Relaxed structures from a DFT study of Sb on Ge's site at the 90° Shockley partial in Ge (Fd-3m)

They can include metastable forms and reference structures, such as a clean host or a free molecule. Learned potentials proposed many of the starting structures, and made any amorphous part.

The defect in the dipole's cell (Ge575Sb, charge +1), relaxed in r2SCAN:
576
Lattice="19.6782 -19.7375 0.0104 21.9969 19.7375 -0.0297 0 0 16.0607" pbc="T T T"
Ge 20.504 -16.852 0.015
Ge 22.786 -16.016 0.013
Ge 15.737 -13.563 0.012
Ge 22.695 -13.558 0.009
Ge 18.055 -12.736 0.013
Ge 24.973 -12.693 0.007
Ge 11.016 -10.297 0.018
Ge 18.023 -10.269 0.009
Ge 24.945 -10.251 0.003
Ge 20.345 -9.45 0.007
Ge 20.375 -6.988 0.008
Ge 27.267 -6.995 -0.006
Ge 15.735 -6.16 0.002
Ge 22.699 -6.166 0.004
Ge 29.573 -6.192 0.017
Ge 8.618 -6.142 0.009
Ge 8.531 -3.666 -0.002
Ge 15.835 -3.69 0.003
Ge 22.805 -3.705 0.005
Ge 29.609 -3.747 0.025
Ge 3.831 -2.873 0.021
Ge 18.207 -2.881 0.002
Ge 25.137 -2.883 -0.004
Ge 18.521 -0.429 0.009
Ge 1.129 0.419 0.032
Ge 20.855 0.412 -0.01
Ge 35.526 2.822 0.004
Ge 7.672 2.919 -0.005
Ge 21.152 2.864 0.003
Ge 14.355 3.018 0.016
Ge 30.624 3.583 0.039
Ge 23.5 3.694 0.001
Ge 37.828 3.709 -0.005
Ge 16.658 3.762 0.004
Ge 30.656 6.085 0.015
Ge 16.715 6.198 0.007
Ge 23.614 6.156 0.004
Ge 33.003 6.935 -0.01
Ge 19.02 7.005 0.003
Ge 25.954 6.972 0.002
Ge 25.991 9.441 0.002
Ge 12.15 9.457 -0.012
Ge 19.041 9.452 0.005
Ge 14.446 10.257 0.027
Ge 21.342 10.287 0.01
Ge 28.323 10.262 0.01
Ge 21.315 12.746 -0.006
Ge 28.296 12.74 -0.003
Ge 16.713 13.512 -0.013
Ge 23.619 13.571 -0.007
Ge 23.525 16.031 -0.012
Ge 18.889 16.844 -0.011
Ge 3.495 -0.41 0.082
Ge 7.951 0.451 0.072
Ge 14.427 12.689 0.057
Ge 31.919 -2.984 0.153
Ge 13.924 0.641 0.275
Ge 32.482 -0.643 0.681
Ge 11.604 0.649 1.304
Ge 34.792 -0.628 1.723
Ge 11.041 3.001 1.841
Ge 12.202 -6.082 1.943
Ge 12.235 -3.577 1.875
Ge 24.341 0.4 1.936
Ge 8.713 7.068 1.937
Ge 17.048 -16.849 2.022
Ge 19.341 -16.012 2.024
Ge 19.236 -13.555 2.018
Ge 26.122 -13.526 1.998
Ge 14.508 -12.794 2.018
Ge 21.538 -12.731 2.015
Ge 14.507 -10.298 2.01
Ge 21.503 -10.274 2.011
Ge 28.371 -10.249 1.982
Ge 16.844 -9.463 2.019
Ge 30.682 -9.493 2.002
Ge 9.845 -9.436 2.025
Ge 23.806 -9.44 2.012
Ge 30.679 -7.075 2.009
Ge 16.877 -6.984 2.022
Ge 23.834 -6.989 2.011
Ge 9.849 -6.926 2.012
Ge 19.222 -6.171 2.017
Ge 26.144 -6.172 2.003
Ge 5.036 -3.685 2.034
Ge 19.328 -3.704 2.021
Ge 26.237 -3.72 2.005
Ge 35.218 -3.016 2.009
Ge 21.677 -2.879 2.009
Ge 28.548 -2.914 2.042
Ge 7.358 -2.824 2.043
Ge 14.68 -2.817 1.987
Ge 28.809 -0.452 1.96
Ge 21.968 -0.424 1.99
Ge 17.491 0.421 2.038
Ge 39.368 0.426 1.987
Ge 4.264 2.888 2.014
Ge 17.716 2.878 2.015
Ge 24.661 2.853 1.994
Ge 34.174 3.532 2
Ge 27.055 3.641 1.989
Ge 20.039 3.701 2.01
Ge 6.508 3.769 1.98
Ge 13.27 3.898 1.997
Ge 27.134 6.123 1.996
Ge 34.164 6.053 1.993
Ge 20.144 6.158 2.006
Ge 13.294 6.303 2.01
Ge 29.495 6.92 2.038
Ge 15.603 7.035 2.014
Ge 22.463 6.991 2.005
Ge 29.514 9.425 2.014
Ge 15.604 9.462 2.025
Ge 22.504 9.453 2.003
Ge 17.895 10.283 2.008
Ge 24.824 10.283 2.002
Ge 17.861 12.727 2.006
Ge 24.799 12.75 2
Ge 20.147 13.562 2
Ge 27.12 13.584 2.002
Ge 20.05 16.013 1.991
Ge 22.329 16.852 1.992
Ge 22.016 19.314 2.002
Ge 32.965 -6.279 2.102
Ge 15.177 -0.386 2.085
Ge 4.67 0.437 2.088
Ge 31.715 2.76 2.114
Ge 32.953 -3.856 2.162
Ge 7.084 -0.354 2.197
Ge 31.102 0.353 2.416
Ge 11.74 -0.356 3.607
Ge 35.757 0.355 3.826
Ge 11.133 -2.764 3.91
Ge 38.172 -0.43 3.934
Ge 27.665 0.378 3.938
Ge 9.885 3.855 3.861
Ge 9.869 6.277 3.921
Ge 20.514 -16.848 4.031
Ge 22.792 -16.008 4.031
Ge 15.729 -13.583 4.021
Ge 22.69 -13.558 4.023
Ge 18.049 -12.75 4.023
Ge 24.977 -12.728 4.016
Ge 11.015 -10.304 4.025
Ge 18.023 -10.283 4.021
Ge 24.937 -10.284 4.015
Ge 20.344 -9.461 4.019
Ge 27.229 -9.466 3.998
Ge 13.341 -9.428 4.008
Ge 20.377 -6.999 4.018
Ge 27.232 -7.04 4.01
Ge 13.354 -6.923 3.985
Ge 29.541 -6.307 4.013
Ge 22.697 -6.169 4.016
Ge 8.688 -6.053 4.03
Ge 15.716 -6.131 4.027
Ge 29.57 -3.902 4.026
Ge 36.331 -3.767 4.043
Ge 22.802 -3.712 4.012
Ge 15.79 -3.649 4.034
Ge 8.673 -3.531 4.023
Ge 3.802 -2.884 4.03
Ge 18.184 -2.866 4.029
Ge 25.124 -2.891 4.007
Ge 3.476 -0.42 4.037
Ge 25.352 -0.435 3.982
Ge 1.15 0.428 4.01
Ge 20.874 0.41 4.032
Ge 28.168 2.809 4.034
Ge 35.489 2.825 3.98
Ge 14.29 2.907 3.981
Ge 21.165 2.865 4.012
Ge 7.62 3.017 4.014
Ge 16.603 3.709 4.017
Ge 23.515 3.691 4.001
Ge 37.81 3.687 3.989
Ge 16.693 6.162 4.018
Ge 23.627 6.159 4.001
Ge 33.003 6.924 4.011
Ge 19.002 6.982 4.008
Ge 25.97 6.978 4
Ge 12.156 7.072 4.014
Ge 19.03 9.433 4.007
Ge 12.144 9.491 4.02
Ge 26.01 9.457 3.998
Ge 14.454 10.247 4.037
Ge 21.331 10.276 3.994
Ge 28.348 10.297 4.011
Ge 21.306 12.734 4.004
Ge 28.344 12.794 4.003
Ge 16.712 13.528 4.022
Ge 23.608 13.56 4
Ge 23.504 16.017 3.998
Ge 18.895 16.857 3.994
Ge 18.5 -0.413 4.085
Ge 14.034 0.445 4.063
Ge 30.612 3.572 4.148
Ge 30.65 6.077 4.079
Ge 14.443 12.668 4.075
Ge 31.798 -3.004 4.182
Ge 8.05 0.629 4.3
Ge 31.238 -0.652 4.719
Ge 10.359 0.64 5.341
Ge 28.918 -0.647 5.748
Ge 39.349 0.413 5.941
Ge 10.919 2.982 5.87
Ge 17.018 -16.861 6.032
Ge 19.321 -16.027 6.036
Ge 19.224 -13.567 6.035
Ge 26.121 -13.51 6.039
Ge 14.555 -12.741 6.028
Ge 21.528 -12.742 6.032
Ge 14.53 -10.263 6.014
Ge 21.492 -10.286 6.031
Ge 28.381 -10.259 6.001
Ge 23.795 -9.459 6.022
Ge 30.68 -9.461 6.037
Ge 9.85 -9.442 6.034
Ge 16.863 -9.447 6.026
Ge 16.892 -6.978 6.022
Ge 23.815 -7.012 6.025
Ge 30.675 -7.04 6.045
Ge 9.849 -6.937 6.032
Ge 19.234 -6.169 6.024
Ge 26.121 -6.207 6.017
Ge 12.197 -6.09 6.009
Ge 26.182 -3.771 6.02
Ge 5.019 -3.705 6.026
Ge 19.342 -3.708 6.023
Ge 12.223 -3.587 5.984
Ge 28.484 -3.025 6.007
Ge 21.69 -2.879 6.022
Ge 35.167 -2.918 6.027
Ge 7.321 -2.819 6.019
Ge 21.986 -0.427 6.032
Ge 34.893 -0.45 5.951
Ge 24.322 0.41 6.011
Ge 4.27 2.902 6.028
Ge 17.701 2.869 6.027
Ge 24.642 2.86 6.012
Ge 13.229 3.742 5.997
Ge 20.034 3.688 6.016
Ge 27.012 3.679 6.02
Ge 34.316 3.665 6.025
Ge 6.52 3.794 6.042
Ge 20.137 6.15 6.011
Ge 34.234 6.141 6.014
Ge 13.261 6.187 6.005
Ge 27.118 6.15 6.015
Ge 8.73 7.047 5.956
Ge 15.568 6.988 6.026
Ge 22.46 6.973 6.005
Ge 15.576 9.428 6.04
Ge 22.514 9.436 5.973
Ge 29.515 9.449 6.02
Ge 17.872 10.252 6.003
Ge 24.829 10.276 6.004
Ge 17.861 12.695 6.014
Ge 24.797 12.742 6.001
Ge 20.135 13.577 5.996
Ge 27.116 13.567 6.008
Ge 20.054 16.032 6.004
Ge 22.339 16.858 6.005
Ge 22.038 19.324 5.981
Ge 32.973 -6.265 6.087
Ge 32.951 -3.844 6.142
Ge 14.635 -2.816 6.067
Ge 6.804 -0.382 6.129
Ge 4.502 0.435 6.067
Ge 17.319 0.424 6.095
Ge 31.994 2.799 6.137
Ge 29.472 6.961 6.052
Ge 14.893 -0.348 6.202
Ge 32.613 0.386 6.433
Ge 10.229 -0.388 7.619
Ge 10.855 -2.8 7.916
Ge 27.949 0.339 7.85
Ge 36.038 0.384 7.925
Ge 9.889 3.843 7.911
Ge 21.267 10.341 7.882
Ge 20.505 -16.852 8.045
Ge 22.786 -16.016 8.043
Ge 15.737 -13.563 8.042
Ge 22.695 -13.558 8.04
Ge 18.055 -12.736 8.044
Ge 24.973 -12.693 8.037
Ge 11.014 -10.297 8.046
Ge 18.023 -10.269 8.04
Ge 24.946 -10.251 8.034
Ge 13.35 -9.454 8.024
Ge 20.344 -9.45 8.038
Ge 27.247 -9.433 8.008
Ge 13.38 -6.966 8.001
Ge 20.375 -6.988 8.038
Ge 27.267 -6.994 8.025
Ge 15.734 -6.16 8.032
Ge 22.699 -6.165 8.034
Ge 29.573 -6.192 8.047
Ge 8.621 -6.14 8.038
Ge 36.32 -3.791 8.01
Ge 8.533 -3.664 8.027
Ge 15.834 -3.691 8.032
Ge 22.805 -3.704 8.034
Ge 3.834 -2.87 8.049
Ge 18.207 -2.883 8.031
Ge 25.137 -2.881 8.025
Ge 18.52 -0.431 8.039
Ge 25.523 -0.438 7.957
Ge 38.342 -0.43 7.986
Ge 20.855 0.409 8.018
Ge 28.214 2.807 7.984
Ge 35.527 2.821 8.034
Ge 7.672 2.92 8.025
Ge 21.15 2.861 8.027
Ge 14.353 3.018 8.046
Ge 23.505 3.672 8.021
Ge 37.828 3.708 8.026
Ge 16.657 3.76 8.032
Ge 23.631 6.132 7.993
Ge 30.657 6.085 8.042
Ge 16.71 6.197 8.035
Ge 9.863 6.264 7.965
Ge 33.004 6.935 8.019
Ge 12.161 7.037 8.008
Ge 19.019 6.997 8.017
Ge 25.966 6.964 8.032
Ge 18.999 9.445 8.021
Ge 26.02 9.433 7.992
Ge 12.153 9.458 8.016
Ge 28.345 10.265 8.031
Ge 28.298 12.744 8.022
Ge 21.308 12.79 8.009
Ge 16.712 13.513 8.011
Ge 23.627 13.576 8.007
Ge 23.526 16.037 8.016
Ge 18.891 16.841 8.013
Ge 29.609 -3.746 8.056
Ge 3.495 -0.408 8.112
Ge 1.129 0.418 8.061
Ge 7.952 0.453 8.101
Ge 30.625 3.582 8.069
Ge 14.451 10.257 8.052
Ge 14.426 12.689 8.086
Ge 31.919 -2.984 8.183
Ge 13.923 0.64 8.304
Ge 32.483 -0.643 8.711
Ge 11.604 0.65 9.334
Ge 34.792 -0.628 9.753
Ge 12.235 -3.578 9.905
Ge 11.041 3.002 9.871
Ge 19.236 -13.556 10.048
Ge 26.123 -13.526 10.029
Ge 14.507 -12.795 10.049
Ge 21.538 -12.731 10.045
Ge 14.505 -10.298 10.041
Ge 21.503 -10.274 10.042
Ge 28.374 -10.249 10.012
Ge 16.843 -9.464 10.05
Ge 30.686 -9.494 10.032
Ge 23.806 -9.439 10.043
Ge 30.68 -7.075 10.039
Ge 23.834 -6.988 10.041
Ge 9.849 -6.926 10.042
Ge 19.221 -6.172 10.048
Ge 26.143 -6.171 10.033
Ge 12.202 -6.082 9.973
Ge 26.236 -3.718 10.036
Ge 35.219 -3.017 10.039
Ge 21.676 -2.879 10.039
Ge 14.678 -2.82 10.018
Ge 28.808 -0.452 9.99
Ge 21.967 -0.425 10.02
Ge 24.341 0.397 9.967
Ge 39.367 0.423 10.017
Ge 24.664 2.85 10.024
Ge 4.264 2.889 10.045
Ge 17.705 2.867 10.045
Ge 34.174 3.531 10.03
Ge 27.058 3.635 10.019
Ge 20.029 3.676 10.041
Ge 6.509 3.77 10.01
Ge 13.27 3.897 10.027
Ge 20.101 6.131 10.037
Ge 27.142 6.117 10.027
Ge 34.163 6.052 10.023
Ge 13.294 6.302 10.041
Ge 22.464 6.815 10.035
Ge 15.604 7.034 10.044
Ge 8.714 7.068 9.967
Ge 29.519 9.423 10.045
Sb 22.501 9.455 10.034
Ge 17.888 10.291 10.038
Ge 24.989 10.342 10.031
Ge 17.853 12.733 10.037
Ge 24.81 12.798 10.03
Ge 20.137 13.567 10.03
Ge 27.139 13.601 10.033
Ge 20.05 16.018 10.022
Ge 22.33 16.852 10.022
Ge 22.017 19.315 10.032
Ge 17.048 -16.851 10.052
Ge 19.341 -16.012 10.054
Ge 9.848 -9.436 10.056
Ge 16.876 -6.984 10.052
Ge 32.966 -6.279 10.132
Ge 5.044 -3.671 10.064
Ge 19.327 -3.705 10.051
Ge 28.548 -2.913 10.072
Ge 7.366 -2.817 10.073
Ge 15.173 -0.39 10.115
Ge 4.672 0.438 10.118
Ge 17.487 0.413 10.069
Ge 31.715 2.76 10.144
Ge 29.502 6.919 10.068
Ge 15.599 9.461 10.056
Ge 32.954 -3.856 10.192
Ge 7.088 -0.349 10.227
Ge 31.101 0.353 10.446
Ge 11.739 -0.356 11.638
Ge 11.134 -2.765 11.941
Ge 35.758 0.354 11.857
Ge 9.886 3.855 11.892
Ge 24.977 -12.727 12.047
Ge 24.938 -10.284 12.045
Ge 20.344 -9.461 12.05
Ge 27.23 -9.466 12.028
Ge 13.34 -9.428 12.039
Ge 20.377 -7 12.049
Ge 27.232 -7.039 12.039
Ge 13.354 -6.924 12.016
Ge 29.542 -6.307 12.043
Ge 22.696 -6.169 12.047
Ge 22.801 -3.712 12.043
Ge 25.123 -2.889 12.038
Ge 25.351 -0.433 12.015
Ge 38.173 -0.432 11.966
Ge 1.15 0.428 12.041
Ge 27.665 0.377 11.969
Ge 35.489 2.825 12.01
Ge 14.289 2.906 12.012
Ge 21.163 2.861 12.048
Ge 7.62 3.019 12.045
Ge 16.602 3.706 12.05
Ge 23.519 3.669 12.041
Ge 37.81 3.686 12.019
Ge 9.87 6.278 11.951
Ge 33.003 6.924 12.042
Ge 25.982 6.969 12.031
Ge 12.157 7.072 12.045
Ge 21.298 12.778 12.049
Ge 28.347 12.797 12.039
Ge 23.615 13.564 12.047
Ge 23.505 16.022 12.03
Ge 18.897 16.854 12.03
Ge 20.514 -16.848 12.061
Ge 22.792 -16.008 12.062
Ge 15.729 -13.583 12.051
Ge 22.691 -13.558 12.053
Ge 18.049 -12.75 12.053
Ge 11.013 -10.304 12.059
Ge 18.023 -10.284 12.051
Ge 8.691 -6.052 12.062
Ge 15.716 -6.132 12.057
Ge 29.569 -3.902 12.056
Ge 36.331 -3.767 12.074
Ge 15.789 -3.65 12.065
Ge 8.675 -3.53 12.055
Ge 3.804 -2.881 12.062
Ge 18.184 -2.868 12.06
Ge 3.477 -0.418 12.067
Ge 18.499 -0.415 12.117
Ge 14.033 0.444 12.094
Ge 20.873 0.407 12.065
Ge 28.168 2.808 12.068
Ge 23.644 6.134 12.072
Ge 30.651 6.077 12.112
Ge 16.687 6.16 12.051
Ge 19 6.973 12.054
Ge 18.987 9.425 12.051
Ge 26.039 9.449 12.069
Ge 12.146 9.491 12.052
Ge 14.458 10.247 12.073
Ge 28.369 10.299 12.051
Ge 14.443 12.668 12.106
Ge 16.71 13.529 12.058
Ge 31.798 -3.004 12.213
Ge 30.612 3.572 12.179
Ge 21.255 10.329 12.182
Ge 8.05 0.631 12.332
Ge 31.238 -0.652 12.749
Ge 10.359 0.64 13.373
Ge 28.918 -0.647 13.779
Ge 10.919 2.982 13.901
Ge 14.53 -10.263 14.045
Ge 28.381 -10.259 14.03
Ge 26.121 -6.207 14.047
Ge 12.197 -6.09 14.041
Ge 12.223 -3.587 14.016
Ge 28.484 -3.025 14.038
Ge 34.892 -0.45 13.982
Ge 24.321 0.41 14.047
Ge 39.349 0.413 13.972
Ge 13.229 3.742 14.029
Ge 34.234 6.141 14.045
Ge 13.261 6.187 14.037
Ge 8.73 7.047 13.986
Ge 17.861 12.696 14.049
Ge 24.797 12.742 14.048
Ge 27.116 13.567 14.044
Ge 20.054 16.032 14.045
Ge 22.339 16.858 14.041
Ge 22.038 19.324 14.012
Ge 17.018 -16.861 14.063
Ge 19.321 -16.027 14.067
Ge 19.224 -13.567 14.065
Ge 26.121 -13.51 14.069
Ge 14.555 -12.741 14.058
Ge 21.529 -12.742 14.063
Ge 21.492 -10.286 14.06
Ge 23.795 -9.459 14.052
Ge 30.68 -9.46 14.068
Ge 9.85 -9.442 14.07
Ge 16.863 -9.447 14.056
Ge 16.892 -6.978 14.053
Ge 23.815 -7.011 14.055
Ge 30.675 -7.04 14.075
Ge 9.849 -6.937 14.066
Ge 32.973 -6.265 14.119
Ge 19.234 -6.169 14.055
Ge 26.182 -3.771 14.051
Ge 5.019 -3.705 14.059
Ge 19.342 -3.708 14.054
Ge 21.69 -2.879 14.053
Ge 35.167 -2.918 14.06
Ge 7.321 -2.819 14.051
Ge 14.634 -2.816 14.098
Ge 21.985 -0.428 14.066
Ge 4.502 0.435 14.099
Ge 17.319 0.424 14.126
Ge 4.27 2.902 14.059
Ge 17.701 2.869 14.06
Ge 24.642 2.859 14.061
Ge 20.034 3.688 14.052
Ge 27.012 3.679 14.052
Ge 34.316 3.665 14.056
Ge 6.52 3.794 14.073
Ge 20.137 6.149 14.058
Ge 27.118 6.15 14.058
Ge 15.568 6.988 14.062
Ge 22.46 6.973 14.055
Ge 29.472 6.961 14.084
Ge 15.575 9.428 14.081
Ge 22.513 9.435 14.088
Ge 29.514 9.449 14.068
Ge 17.872 10.253 14.067
Ge 24.829 10.276 14.053
Ge 20.135 13.577 14.061
Ge 32.951 -3.843 14.172
Ge 6.804 -0.382 14.16
Ge 14.892 -0.348 14.234
Ge 31.994 2.799 14.169
Ge 32.613 0.386 14.464
Ge 10.229 -0.389 15.651
Ge 10.854 -2.801 15.947
Ge 27.949 0.339 15.881
Ge 9.888 3.842 15.942
Ge 27.246 -9.434 16.038
Ge 13.381 -6.966 16.032
Ge 36.32 -3.791 16.042
Ge 25.524 -0.44 15.991
Ge 38.341 -0.428 16.018
Ge 36.038 0.385 15.955
Ge 28.213 2.808 16.018
Ge 9.862 6.263 15.996
Ge 12.16 7.037 16.039
Ge 13.351 -9.454 16.056
